Relaxed point defects in GaInF4 (P21/c)

Each is one defect in a periodic cell, named by the atoms that it adds and removes. Nearby atoms may have rearranged, and its site needn't be the most stable one. Unless it was free, the lattice is the bulk crystal's, which may come from another functional.

One In vacancy (F64Ga16In15), relaxed in r2SCAN:
95
Lattice="-0.19 0 -10.6463 0.285 10.1753 15.9694 12.8524 0 0.0044" pbc="T T T"
F 0.345 1.06 -6.885
F 5.865 1.459 -6.492
In 3.093 2.422 -6.119
F 8.107 0.601 -5.364
F 11.002 0.614 -5.433
In 9.573 2.667 -4.542
F 0.392 1.478 -4.227
F 6.865 3.616 -4.225
F 5.91 1.064 -3.836
F 12.27 4.015 -3.817
F 11.038 1.924 -2.783
F 8.154 1.935 -2.709
Ga -0.048 2.544 -2.693
Ga 6.381 2.542 -2.707
F 4.637 3.147 -2.726
F 1.692 3.156 -2.596
In 9.621 4.946 -1.872
F 0.42 1.071 -1.567
F 6.906 4.009 -1.565
F 5.963 1.489 -1.175
F 12.313 3.615 -1.159
In 3.176 2.335 -0.499
F 11.079 0.617 -0.109
F 11.077 5.704 -0.109
Ga 6.422 0.01 -0.027
Ga 12.848 0.008 -0.01
F 8.199 0.605 -0.037
F 4.695 4.497 -0.037
Ga 6.441 5.078 -0.033
Ga 12.839 5.081 -0.016
F 8.212 5.681 -0.041
F 1.724 4.48 0.071
In 9.665 2.673 0.803
F 0.462 1.506 1.078
F 6.958 3.611 1.105
F 0.469 6.56 1.101
F 5.995 1.075 1.481
F 12.353 4.012 1.512
F 6.028 6.147 1.497
In 3.237 5.403 1.897
F 8.243 1.931 2.625
F 11.137 1.918 2.562
Ga 0.054 2.535 2.635
Ga 6.464 2.526 2.621
F 4.725 3.132 2.622
F 8.252 7.023 2.635
F 11.139 7.012 2.561
Ga 6.479 7.632 2.64
F 4.744 8.208 2.57
F 1.787 3.152 2.713
Ga 0.053 7.63 2.65
F 1.789 8.209 2.72
In 9.711 4.951 3.449
F 6.983 4 3.766
F 0.527 6.133 3.76
F 7.01 9.1 3.769
F 12.429 3.607 4.174
F 6.047 6.555 4.159
F 12.414 8.707 4.174
F 11.179 5.697 5.208
F 4.78 9.611 5.191
F 4.772 4.484 5.32
Ga 0.097 5.083 5.295
Ga 6.52 5.083 5.282
F 8.296 5.685 5.274
F 1.832 9.615 5.347
F 1.839 4.478 5.428
In 3.301 7.831 5.394
In 9.766 7.757 6.1
F 0.554 6.573 6.416
F 7.028 8.704 6.421
F 6.117 6.146 6.821
F 12.461 9.104 6.829
In 3.35 5.034 7.33
F 8.355 7.027 7.935
F 11.22 7.015 7.872
F 4.831 8.196 7.931
Ga 6.584 7.629 7.952
Ga 12.984 7.633 7.969
F 1.878 8.212 8.019
In 9.815 10.043 8.776
F 0.603 6.143 9.081
F 7.107 9.09 9.088
F 6.169 6.558 9.481
F 12.51 8.701 9.491
In 3.39 7.629 9.759
F 4.884 9.542 10.593
Ga 0.202 10.171 10.622
Ga 6.62 10.162 10.613
F 1.933 9.539 10.704
In 9.862 7.772 11.451
F 7.165 8.706 11.755
F 12.563 9.099 12.153
In 3.435 10.074 12.756
In 9.898 10.043 14.101
